Relaxed structures: Fm-3m Ag(100) on F-43m HoNiSb(100)

5 cells of Ag(100) on 2 of HoNiSb(100), with [031] along [001]; the film is strained by −2.8% and −2.8% in the plane and +3.8% along its normal. The learned potential PET-MAD placed the film on the substrate, for up to three pairs of terminations. DFT then relaxed up to 6 Å on each side of the interface, with the rest of the substrate held and the rest of the film rigid, and the same atoms of each slab alone.

The strained slab of Fm-3m Ag(100) alone (Ag30), relaxed in r2SCAN+rVV10:
30
Lattice="4.4356 4.4356 0 -4.4356 4.4356 0 0 0 24" pbc="T T F"
Ag 1.78 3.103 6.727
Ag -0.881 3.99 6.727
Ag -3.542 4.877 6.727
Ag 2.667 5.764 6.727
Ag 0.006 6.651 6.727
Ag 0.006 2.215 8.819
Ag -2.655 3.102 8.819
Ag 3.555 3.989 8.819
Ag 0.893 4.876 8.819
Ag -1.768 5.763 8.819
Ag 1.782 3.102 10.941
Ag -0.879 3.989 10.941
Ag -3.541 4.876 10.941
Ag 2.669 5.763 10.941
Ag 0.008 6.651 10.941
Ag 0.009 2.215 13.059
Ag -2.652 3.102 13.059
Ag 3.558 3.99 13.059
Ag 0.896 4.877 13.059
Ag -1.765 5.764 13.059
Ag 1.778 3.097 15.181
Ag -0.884 3.984 15.181
Ag -3.545 4.871 15.181
Ag 2.665 5.758 15.181
Ag 0.003 6.646 15.181
Ag 0.003 2.211 17.273
Ag -2.658 3.098 17.273
Ag 3.552 3.986 17.273
Ag 0.89 4.873 17.273
Ag -1.771 5.76 17.273
